Relaxed structures from a DFT study of Sn on Ir's site at the 1/2⟨110⟩ edge dislocation in Ir (Fm-3m)

They can include metastable forms and reference structures, such as a clean host or a free molecule. Learned potentials proposed many of the starting structures, and made any amorphous part.

The defect in the dipole's cell (Ir743Sn), relaxed in PBEsol with the first 502 atoms held:
744
Lattice="42.242 0 0 0.0701 26.5451 2.3458 0 0 9.383" pbc="T T T"
Ir 19.674 1.133 0.743
Ir 2.668 1.22 0.73
Ir 16.853 1.278 0.72
Ir 5.489 1.352 0.706
Ir 8.315 1.439 0.677
Ir 11.181 1.449 0.669
Ir 14.026 1.4 0.69
Ir 28.224 7.383 0.734
Ir 25.526 7.457 0.736
Ir 22.84 7.565 0.741
Ir 41.702 7.654 0.747
Ir 30.897 0.72 0.81
Ir 33.708 0.748 0.805
Ir 28.086 0.762 0.802
Ir 36.507 0.834 0.788
Ir 25.286 0.861 0.784
Ir 22.484 0.992 0.763
Ir 39.303 0.955 0.769
Ir 42.103 1.085 0.75
Ir 20.177 7.7 0.76
Ir 2.107 7.796 0.775
Ir 17.555 7.863 0.803
Ir 4.707 7.96 0.83
Ir 7.276 8.044 0.896
Ir 9.841 8.022 0.949
Ir 12.414 8.031 0.931
Ir 14.977 8.009 0.867
Ir 6.8 3.602 1.431
Ir 9.733 3.622 1.377
Ir 12.665 3.618 1.392
Ir 26.747 3.003 1.547
Ir 23.969 3.109 1.533
Ir 37.836 3.08 1.538
Ir 21.181 3.238 1.515
Ir 40.616 3.198 1.523
Ir 1.162 3.329 1.503
Ir 18.383 3.382 1.49
Ir 3.962 3.468 1.474
Ir 15.565 3.534 1.456
Ir 24.257 9.728 1.515
Ir 21.604 9.854 1.529
Ir 21.813 16.566 1.547
Ir 29.52 2.937 1.554
Ir 32.292 2.931 1.555
Ir 35.063 2.984 1.55
Ir 18.97 10.005 1.554
Ir 3.313 10.1 1.57
Ir 5.931 10.223 1.606
Ir 13.737 10.248 1.623
Ir 16.351 10.158 1.589
Ir 8.541 10.271 1.633
Ir 11.137 10.272 1.638
Ir 19.172 16.71 1.567
Ir 16.514 16.827 1.579
Ir 5.818 16.881 1.584
Ir 8.494 16.936 1.588
Ir 11.169 16.945 1.59
Ir 13.844 16.908 1.586
Ir 8.284 5.759 2.011
Ir 11.192 5.761 1.983
Ir 14.15 5.728 2.069
Ir 17.116 5.632 2.23
Ir 5.264 5.703 2.182
Ir 30.916 5.138 2.314
Ir 25.435 5.249 2.306
Ir 28.178 5.171 2.312
Ir 33.652 5.159 2.313
Ir 36.393 5.227 2.308
Ir 39.138 5.327 2.3
Ir 22.684 5.359 2.296
Ir 41.892 5.447 2.288
Ir 19.923 5.49 2.277
Ir 2.424 5.579 2.26
Ir 22.99 12.017 2.301
Ir 20.355 12.164 2.323
Ir 23.235 18.714 2.306
Ir 20.597 18.867 2.339
Ir 21.048 25.434 2.341
Ir 40.864 25.39 2.347
Ir 1.424 25.523 2.329
Ir 4.221 25.648 2.309
Ir 18.241 25.573 2.321
Ir 7.017 25.749 2.291
Ir 15.44 25.696 2.301
Ir 9.823 25.798 2.282
Ir 12.638 25.779 2.285
Ir 17.726 12.317 2.352
Ir 4.569 12.395 2.368
Ir 15.094 12.433 2.383
Ir 7.204 12.476 2.398
Ir 9.835 12.503 2.415
Ir 12.462 12.49 2.409
Ir 17.926 18.993 2.353
Ir 4.428 19.056 2.357
Ir 7.128 19.131 2.358
Ir 15.235 19.091 2.356
Ir 9.832 19.166 2.358
Ir 12.534 19.152 2.358
Ir 26.69 25.154 2.39
Ir 23.864 25.29 2.364
Ir 6.901 1.404 3.036
Ir 12.611 1.437 3.022
Ir 9.741 1.451 3.015
Ir 26.686 0.806 3.139
Ir 35.109 0.785 3.143
Ir 23.885 0.924 3.119
Ir 37.904 0.892 3.124
Ir 40.702 1.019 3.105
Ir 21.08 1.062 3.099
Ir 1.263 1.153 3.086
Ir 18.266 1.205 3.077
Ir 4.078 1.289 3.065
Ir 15.44 1.345 3.052
Ir 26.874 7.415 3.08
Ir 24.181 7.507 3.083
Ir 21.505 7.63 3.094
Ir 0.788 7.722 3.104
Ir 18.86 7.777 3.123
Ir 3.413 7.877 3.145
Ir 21.742 14.33 3.109
Ir 19.109 14.479 3.132
Ir 16.465 14.604 3.149
Ir 19.435 21.139 3.143
Ir 2.979 21.211 3.135
Ir 5.723 21.307 3.128
Ir 13.938 21.339 3.125
Ir 16.682 21.254 3.132
Ir 8.463 21.368 3.123
Ir 11.2 21.38 3.123
Ir 29.49 0.733 3.153
Ir 32.305 0.725 3.155
Ir 16.264 7.949 3.179
Ir 5.994 8.019 3.209
Ir 13.695 8.034 3.247
Ir 5.849 14.661 3.157
Ir 8.505 14.715 3.168
Ir 11.159 14.723 3.171
Ir 13.813 14.687 3.163
Ir 25.017 20.865 3.222
Ir 22.2 21.005 3.166
Ir 8.557 8.041 3.273
Ir 11.129 8.018 3.297
Ir 8.262 3.624 3.741
Ir 11.193 3.619 3.722
Ir 19.783 3.308 3.849
Ir 2.56 3.398 3.836
Ir 5.374 3.54 3.803
Ir 16.979 3.456 3.82
Ir 14.134 3.597 3.773
Ir 30.906 2.926 3.9
Ir 28.134 2.964 3.897
Ir 33.677 2.951 3.899
Ir 36.449 3.028 3.89
Ir 25.36 3.052 3.886
Ir 39.225 3.137 3.877
Ir 22.576 3.172 3.871
Ir 42.009 3.262 3.859
Ir 25.59 9.676 3.856
Ir 22.928 9.787 3.867
Ir 20.285 9.927 3.886
Ir 2.001 10.024 3.9
Ir 17.659 10.085 3.916
Ir 4.623 10.17 3.934
Ir 23.126 16.487 3.878
Ir 20.495 16.641 3.904
Ir 4.482 16.838 3.927
Ir 17.845 16.773 3.92
Ir 7.156 16.914 3.933
Ir 9.832 16.946 3.935
Ir 12.507 16.933 3.934
Ir 15.18 16.873 3.929
Ir 1.507 23.342 3.911
Ir 20.944 23.258 3.926
Ir 18.154 23.39 3.906
Ir 4.286 23.459 3.897
Ir 7.058 23.548 3.886
Ir 15.374 23.501 3.892
Ir 9.83 23.593 3.882
Ir 12.601 23.575 3.884
Ir 15.043 10.213 3.953
Ir 7.238 10.257 3.968
Ir 9.84 10.274 3.984
Ir 12.435 10.265 3.979
Ir 23.743 23.113 3.952
Ir 9.744 5.763 4.33
Ir 6.777 5.737 4.43
Ir 12.648 5.752 4.35
Ir 15.676 5.691 4.517
Ir 24.061 5.301 4.647
Ir 37.765 5.274 4.65
Ir 21.305 5.423 4.634
Ir 40.514 5.385 4.641
Ir 1.031 5.513 4.623
Ir 3.833 5.646 4.58
Ir 18.526 5.561 4.604
Ir 24.311 11.953 4.638
Ir 5.619 25.703 4.646
Ir 14.04 25.745 4.637
Ir 8.418 25.781 4.63
Ir 11.232 25.798 4.628
Ir 29.547 5.148 4.66
Ir 32.284 5.142 4.66
Ir 26.807 5.205 4.655
Ir 35.022 5.188 4.657
Ir 21.671 12.089 4.657
Ir 19.04 12.241 4.683
Ir 3.253 12.332 4.699
Ir 5.886 12.443 4.729
Ir 16.41 12.382 4.713
Ir 13.778 12.468 4.744
Ir 21.922 18.794 4.672
Ir 19.265 18.933 4.693
Ir 16.582 19.046 4.701
Ir 5.777 19.098 4.703
Ir 13.885 19.127 4.703
Ir 8.48 19.154 4.704
Ir 11.183 19.165 4.704
Ir 25.277 25.217 4.721
Ir 22.454 25.363 4.698
Ir 19.644 25.504 4.677
Ir 42.266 25.457 4.684
Ir 2.823 25.587 4.665
Ir 16.84 25.638 4.656
Ir 8.52 12.495 4.755
Ir 11.148 12.501 4.761
Ir 28.104 25.104 4.752
Ir 19.675 1.132 5.434
Ir 42.103 1.085 5.442
Ir 2.668 1.22 5.422
Ir 16.853 1.279 5.411
Ir 5.489 1.353 5.398
Ir 8.315 1.439 5.369
Ir 11.181 1.449 5.36
Ir 14.027 1.4 5.381
Ir 28.224 7.383 5.425
Ir 25.526 7.457 5.427
Ir 22.84 7.565 5.433
Ir 41.702 7.653 5.439
Ir 23.057 14.252 5.441
Ir 30.897 0.719 5.501
Ir 33.708 0.748 5.496
Ir 28.086 0.762 5.494
Ir 36.507 0.834 5.479
Ir 25.286 0.861 5.475
Ir 22.484 0.992 5.455
Ir 39.303 0.955 5.46
Ir 20.177 7.7 5.451
Ir 2.107 7.796 5.467
Ir 17.555 7.863 5.494
Ir 4.706 7.96 5.521
Ir 20.427 14.406 5.467
Ir 17.789 14.546 5.487
Ir 4.521 14.617 5.497
Ir 7.177 14.694 5.509
Ir 9.832 14.725 5.517
Ir 12.485 14.711 5.514
Ir 15.139 14.652 5.502
Ir 23.603 20.935 5.532
Ir 20.814 21.075 5.497
Ir 18.057 21.2 5.483
Ir 4.352 21.263 5.477
Ir 7.094 21.343 5.471
Ir 15.309 21.3 5.474
Ir 9.832 21.38 5.468
Ir 12.568 21.366 5.469
Ir 7.276 8.044 5.588
Ir 9.841 8.022 5.641
Ir 12.414 8.031 5.622
Ir 14.977 8.009 5.559
Ir 15.564 3.534 6.148
Ir 6.8 3.602 6.122
Ir 9.733 3.622 6.068
Ir 12.665 3.618 6.084
Ir 29.52 2.937 6.245
Ir 32.292 2.931 6.246
Ir 26.747 3.003 6.238
Ir 35.063 2.984 6.241
Ir 23.969 3.109 6.225
Ir 37.836 3.08 6.229
Ir 21.181 3.238 6.207
Ir 40.616 3.198 6.214
Ir 1.162 3.329 6.194
Ir 18.384 3.381 6.181
Ir 3.962 3.468 6.166
Ir 24.257 9.728 6.206
Ir 21.604 9.854 6.221
Ir 18.97 10.005 6.245
Ir 21.813 16.566 6.238
Ir 2.897 23.403 6.249
Ir 16.763 23.449 6.244
Ir 5.673 23.508 6.236
Ir 13.988 23.544 6.232
Ir 8.444 23.577 6.229
Ir 11.215 23.592 6.228
Ir 3.313 10.1 6.262
Ir 5.931 10.223 6.298
Ir 13.737 10.248 6.314
Ir 16.351 10.158 6.28
Ir 8.541 10.271 6.324
Ir 11.137 10.272 6.33
Ir 19.172 16.71 6.259
Ir 16.514 16.827 6.271
Ir 5.818 16.881 6.276
Ir 8.494 16.936 6.28
Ir 11.169 16.945 6.281
Ir 13.844 16.908 6.277
Ir 25.15 23.037 6.315
Ir 22.343 23.187 6.283
Ir 19.548 23.326 6.261
Ir 8.284 5.759 6.702
Ir 11.192 5.761 6.675
Ir 14.15 5.728 6.76
Ir 17.116 5.632 6.922
Ir 5.264 5.703 6.873
Ir 30.916 5.138 7.006
Ir 25.435 5.249 6.998
Ir 28.178 5.17 7.004
Ir 33.652 5.159 7.005
Ir 36.393 5.227 7
Ir 39.138 5.327 6.992
Ir 22.684 5.359 6.987
Ir 41.892 5.447 6.98
Ir 19.923 5.49 6.968
Ir 2.424 5.579 6.952
Ir 22.99 12.017 6.993
Ir 20.355 12.164 7.015
Ir 17.726 12.317 7.043
Ir 23.235 18.714 6.997
Ir 20.597 18.867 7.031
Ir 17.926 18.993 7.044
Ir 4.428 19.056 7.048
Ir 7.128 19.131 7.049
Ir 15.235 19.091 7.048
Ir 9.832 19.166 7.05
Ir 12.534 19.152 7.049
Ir 21.048 25.434 7.033
Ir 40.864 25.39 7.039
Ir 1.424 25.523 7.02
Ir 4.221 25.648 7.001
Ir 18.241 25.573 7.013
Ir 7.017 25.749 6.983
Ir 15.441 25.696 6.992
Ir 9.823 25.798 6.973
Ir 12.638 25.779 6.977
Ir 4.569 12.395 7.059
Ir 15.094 12.433 7.075
Ir 7.204 12.476 7.089
Ir 9.835 12.503 7.106
Ir 12.462 12.49 7.101
Ir 26.691 25.154 7.082
Ir 23.864 25.29 7.055
Ir 15.44 1.345 7.743
Ir 6.901 1.405 7.728
Ir 12.611 1.437 7.714
Ir 9.741 1.451 7.706
Ir 29.49 0.733 7.845
Ir 32.305 0.726 7.846
Ir 26.686 0.806 7.831
Ir 35.109 0.785 7.834
Ir 23.885 0.924 7.811
Ir 37.904 0.892 7.816
Ir 40.702 1.019 7.797
Ir 21.08 1.062 7.791
Ir 1.264 1.153 7.778
Ir 18.266 1.205 7.769
Ir 4.078 1.289 7.756
Ir 26.874 7.415 7.772
Ir 24.181 7.507 7.775
Ir 21.505 7.63 7.786
Ir 0.788 7.722 7.796
Ir 18.86 7.777 7.815
Ir 3.413 7.877 7.837
Ir 21.742 14.33 7.801
Ir 19.109 14.479 7.824
Ir 16.465 14.604 7.841
Ir 5.849 14.661 7.849
Ir 19.435 21.139 7.835
Ir 2.979 21.211 7.827
Ir 5.723 21.307 7.819
Ir 13.938 21.339 7.817
Ir 16.682 21.254 7.824
Ir 8.463 21.368 7.815
Ir 11.2 21.38 7.814
Ir 16.264 7.949 7.87
Ir 5.994 8.019 7.9
Ir 13.695 8.034 7.938
Ir 8.505 14.715 7.86
Ir 11.159 14.723 7.863
Ir 13.813 14.687 7.855
Ir 25.017 20.865 7.913
Ir 22.2 21.005 7.857
Ir 8.558 8.041 7.964
Ir 11.129 8.018 7.988
Ir 8.262 3.625 8.433
Ir 11.194 3.619 8.413
Ir 19.783 3.308 8.541
Ir 2.56 3.398 8.527
Ir 5.374 3.54 8.494
Ir 16.979 3.456 8.511
Ir 14.134 3.597 8.465
Ir 25.59 9.676 8.547
Ir 30.906 2.926 8.592
Ir 28.134 2.964 8.589
Ir 33.677 2.951 8.591
Ir 36.449 3.028 8.582
Ir 25.359 3.052 8.578
Ir 39.225 3.137 8.568
Ir 22.576 3.172 8.562
Ir 42.009 3.262 8.551
Ir 22.928 9.787 8.558
Ir 20.285 9.927 8.577
Ir 2.001 10.024 8.591
Ir 17.659 10.085 8.608
Ir 4.623 10.17 8.625
Ir 15.043 10.213 8.644
Ir 23.126 16.487 8.569
Ir 20.495 16.641 8.596
Ir 4.482 16.838 8.619
Ir 17.845 16.773 8.612
Ir 7.156 16.914 8.624
Ir 9.832 16.946 8.627
Ir 12.507 16.933 8.625
Ir 15.18 16.873 8.62
Ir 23.743 23.113 8.644
Ir 1.507 23.342 8.603
Ir 20.944 23.258 8.617
Ir 18.154 23.39 8.598
Ir 4.286 23.459 8.588
Ir 7.058 23.548 8.577
Ir 15.374 23.501 8.583
Ir 9.83 23.593 8.574
Ir 12.601 23.575 8.575
Ir 7.238 10.257 8.659
Ir 9.84 10.274 8.675
Ir 12.435 10.265 8.671
Ir 9.744 5.764 9.022
Ir 12.648 5.752 9.041
Ir 6.776 5.737 9.122
Ir 15.676 5.691 9.209
Ir 26.807 5.205 9.347
Ir 35.022 5.188 9.348
Ir 24.061 5.301 9.339
Ir 37.765 5.274 9.342
Ir 21.305 5.423 9.326
Ir 40.515 5.385 9.332
Ir 1.031 5.513 9.315
Ir 3.833 5.646 9.271
Ir 18.526 5.561 9.295
Ir 24.311 11.953 9.33
Ir 21.671 12.089 9.349
Ir 16.84 25.638 9.348
Ir 5.619 25.703 9.337
Ir 14.04 25.745 9.329
Ir 8.418 25.781 9.322
Ir 11.232 25.798 9.319
Ir 29.547 5.148 9.351
Ir 32.284 5.142 9.352
Ir 19.04 12.241 9.374
Ir 3.253 12.332 9.39
Ir 5.886 12.443 9.421
Ir 16.41 12.382 9.404
Ir 8.52 12.495 9.446
Ir 13.777 12.468 9.436
Ir 21.922 18.794 9.363
Ir 19.265 18.933 9.385
Ir 16.582 19.046 9.392
Ir 5.777 19.098 9.395
Ir 13.885 19.127 9.395
Ir 8.48 19.154 9.395
Ir 11.183 19.165 9.395
Ir 28.104 25.105 9.444
Ir 25.277 25.217 9.413
Ir 22.454 25.363 9.389
Ir 19.644 25.504 9.369
Ir 42.266 25.457 9.375
Ir 2.823 25.587 9.356
Ir 11.148 12.501 9.452
Ir 23.057 14.252 10.132
Ir 20.427 14.406 10.159
Ir 17.789 14.546 10.179
Ir 4.521 14.617 10.188
Ir 7.177 14.694 10.201
Ir 9.832 14.725 10.209
Ir 12.485 14.711 10.206
Ir 15.139 14.652 10.194
Ir 23.603 20.935 10.224
Ir 20.814 21.075 10.189
Ir 18.057 21.2 10.175
Ir 4.352 21.263 10.168
Ir 7.094 21.343 10.162
Ir 15.309 21.3 10.166
Ir 9.832 21.38 10.16
Ir 12.568 21.366 10.161
Ir 2.897 23.403 10.941
Ir 16.763 23.449 10.936
Ir 5.673 23.508 10.928
Ir 13.988 23.544 10.924
Ir 8.444 23.577 10.92
Ir 11.215 23.592 10.92
Ir 25.15 23.037 11.006
Ir 22.343 23.187 10.975
Ir 19.548 23.326 10.952
Ir 30.925 7.351 0.733
Ir 33.629 7.37 0.734
Ir 36.332 7.432 0.734
Ir 39.027 7.529 0.736
Ir 32.232 16.248 1.45
Ir 26.924 9.633 1.507
Ir 29.597 9.58 1.503
Ir 32.272 9.57 1.504
Ir 34.949 9.612 1.506
Ir 37.623 9.69 1.513
Ir 40.284 9.811 1.522
Ir 0.686 9.95 1.541
Ir 27.055 16.293 1.477
Ir 29.646 16.252 1.454
Sn 34.858 16.283 1.47
Ir 24.436 16.408 1.514
Ir 37.5 16.375 1.51
Ir 40.111 16.52 1.541
Ir 0.49 16.662 1.563
Ir 3.149 16.787 1.577
Ir 30.951 18.5 2.136
Ir 25.822 18.546 2.246
Ir 28.385 18.488 2.18
Ir 33.512 18.541 2.178
Ir 36.107 18.575 2.24
Ir 28.288 11.822 2.272
Ir 30.942 11.794 2.266
Ir 33.596 11.801 2.272
Ir 25.635 11.898 2.285
Ir 36.254 11.861 2.284
Ir 38.904 11.976 2.296
Ir 41.546 12.113 2.315
Ir 1.938 12.26 2.339
Ir 38.694 18.665 2.293
Ir 41.321 18.824 2.336
Ir 1.742 18.95 2.351
Ir 29.52 25.08 2.418
Ir 32.389 25.077 2.422
Ir 35.23 25.133 2.395
Ir 38.053 25.255 2.368
Ir 29.635 14.026 3.023
Ir 32.266 14.023 3.021
Ir 27.003 14.072 3.048
Ir 29.575 7.361 3.079
Ir 32.277 7.355 3.079
Ir 34.981 7.396 3.08
Ir 37.681 7.477 3.081
Ir 40.367 7.589 3.086
Ir 34.897 14.006 3.076
Ir 37.528 14.144 3.071
Ir 24.371 14.179 3.079
Ir 40.164 14.283 3.1
Ir 0.556 14.428 3.125
Ir 3.198 14.56 3.143
Ir 0.227 21.095 3.146
Ir 36.89 20.858 3.244
Ir 39.7 20.965 3.173
Ir 28.02 20.782 3.397
Ir 33.863 20.796 3.423
Ir 30.946 20.759 3.453
Ir 30.935 9.572 3.848
Ir 33.609 9.584 3.849
Ir 30.954 16.249 3.8
Ir 33.546 16.249 3.839
Ir 25.742 16.341 3.841
Ir 28.352 16.264 3.812
Ir 28.26 9.601 3.851
Ir 36.288 9.644 3.854
Ir 38.955 9.75 3.861
Ir 41.608 9.878 3.876
Ir 36.182 16.313 3.872
Ir 38.788 16.445 3.876
Ir 41.421 16.594 3.902
Ir 1.822 16.728 3.917
Ir 40.963 23.215 3.931
Ir 35.342 22.944 3.998
Ir 26.57 22.961 3.988
Ir 38.163 23.077 3.959
Ir 29.487 22.904 4.053
Ir 32.395 22.908 4.058
Ir 29.669 18.495 4.496
Ir 32.241 18.493 4.491
Ir 34.81 18.487 4.534
Ir 29.615 11.803 4.614
Ir 32.269 11.795 4.613
Ir 34.925 11.812 4.636
Ir 26.962 11.854 4.623
Ir 37.58 11.918 4.635
Ir 40.227 12.042 4.65
Ir 27.107 18.5 4.557
Ir 24.534 18.626 4.624
Ir 37.39 18.596 4.605
Ir 0.621 12.186 4.671
Ir 39.996 18.749 4.664
Ir 0.405 18.889 4.691
Ir 3.083 19.007 4.701
Ir 36.643 25.189 4.727
Ir 39.462 25.324 4.703
Ir 30.953 25.076 4.772
Ir 33.818 25.092 4.754
Ir 30.926 7.352 5.424
Ir 33.629 7.369 5.426
Ir 36.332 7.432 5.427
Ir 39.026 7.531 5.428
Ir 28.32 14.042 5.379
Ir 30.949 14.016 5.367
Ir 33.578 14.025 5.385
Ir 25.687 14.118 5.409
Ir 36.215 14.088 5.41
Ir 38.849 14.206 5.431
Ir 41.481 14.355 5.459
Ir 1.876 14.497 5.48
Ir 38.301 20.899 5.543
Ir 41.091 21.03 5.5
Ir 1.604 21.156 5.486
Ir 26.486 20.816 5.644
Ir 35.383 20.797 5.674
Ir 29.501 20.763 5.791
Ir 32.385 20.763 5.786
Ir 32.239 16.249 6.144
Ir 29.651 16.253 6.146
Ir 26.924 9.633 6.198
Ir 29.597 9.58 6.194
Ir 32.271 9.572 6.194
Ir 34.949 9.614 6.196
Ir 37.623 9.695 6.203
Ir 40.284 9.81 6.214
Ir 0.686 9.949 6.232
Ir 27.049 16.293 6.169
Ir 34.859 16.275 6.164
Ir 24.435 16.408 6.205
Ir 37.491 16.372 6.198
Ir 40.107 16.52 6.233
Ir 0.497 16.664 6.255
Ir 3.151 16.787 6.268
Ir 36.757 23.004 6.321
Ir 39.568 23.147 6.289
Ir 0.115 23.28 6.266
Ir 28.011 22.912 6.367
Ir 30.945 22.907 6.408
Ir 33.88 22.905 6.375
Ir 30.957 18.506 6.828
Ir 25.823 18.547 6.937
Ir 28.389 18.484 6.872
Ir 33.532 18.491 6.857
Ir 36.106 18.515 6.913
Ir 28.288 11.822 6.963
Ir 30.941 11.794 6.956
Ir 33.594 11.806 6.968
Ir 25.635 11.897 6.976
Ir 36.255 11.868 6.978
Ir 38.907 11.977 6.985
Ir 41.546 12.112 7.006
Ir 1.938 12.26 7.03
Ir 38.687 18.671 6.987
Ir 41.317 18.822 7.027
Ir 1.742 18.95 7.043
Ir 29.519 25.08 7.109
Ir 32.394 25.075 7.111
Ir 35.228 25.133 7.086
Ir 38.052 25.253 7.06
Ir 29.634 14.025 7.717
Ir 32.26 14.017 7.717
Ir 27.002 14.072 7.739
Ir 34.896 14.054 7.74
Ir 29.575 7.363 7.771
Ir 32.276 7.354 7.77
Ir 34.981 7.397 7.77
Ir 37.682 7.477 7.772
Ir 40.367 7.59 7.777
Ir 37.535 14.137 7.766
Ir 24.371 14.179 7.771
Ir 40.165 14.281 7.793
Ir 0.557 14.428 7.816
Ir 3.198 14.561 7.834
Ir 0.227 21.094 7.837
Ir 36.875 20.83 7.929
Ir 39.702 20.963 7.862
Ir 28.015 20.783 8.087
Ir 30.948 20.762 8.146
Ir 33.835 20.793 8.094
Ir 28.26 9.601 8.542
Ir 30.936 9.575 8.54
Ir 33.611 9.581 8.541
Ir 36.286 9.642 8.545
Ir 30.954 16.248 8.483
Ir 25.742 16.341 8.533
Ir 28.351 16.264 8.497
Ir 33.541 16.264 8.461
Ir 36.178 16.317 8.493
Ir 38.954 9.754 8.554
Ir 41.608 9.877 8.567
Ir 38.787 16.44 8.557
Ir 41.42 16.593 8.588
Ir 1.822 16.728 8.608
Ir 38.166 23.073 8.649
Ir 40.963 23.213 8.622
Ir 29.484 22.903 8.744
Ir 32.399 22.913 8.746
Ir 35.336 22.939 8.687
Ir 26.569 22.962 8.68
Ir 27.108 18.5 9.247
Ir 29.671 18.489 9.19
Ir 32.253 18.491 9.191
Ir 34.82 18.554 9.193
Ir 29.612 11.803 9.305
Ir 32.261 11.778 9.301
Ir 34.925 11.826 9.312
Ir 26.961 11.854 9.315
Ir 37.586 11.902 9.322
Ir 40.229 12.044 9.342
Ir 24.534 18.626 9.316
Ir 37.391 18.576 9.309
Ir 0.621 12.186 9.363
Ir 39.998 18.747 9.356
Ir 0.406 18.889 9.382
Ir 3.083 19.007 9.393
Ir 33.815 25.094 9.447
Ir 36.641 25.188 9.415
Ir 39.46 25.322 9.394
Ir 30.954 25.075 9.461
Ir 28.317 14.039 10.07
Ir 30.946 14.017 10.059
Ir 33.565 13.992 10.061
Ir 25.686 14.119 10.101
Ir 36.226 14.05 10.089
Ir 38.849 14.209 10.126
Ir 41.483 14.353 10.15
Ir 1.877 14.498 10.172
Ir 38.295 20.893 10.232
Ir 41.089 21.029 10.193
Ir 1.604 21.155 10.177
Ir 26.487 20.815 10.336
Ir 35.353 20.812 10.378
Ir 29.498 20.763 10.478
Ir 32.386 20.77 10.477
Ir 36.758 23.006 11.006
Ir 39.567 23.145 10.979
Ir 0.115 23.28 10.957
Ir 28.011 22.912 11.059
Ir 30.946 22.906 11.099
Ir 33.873 22.914 11.071
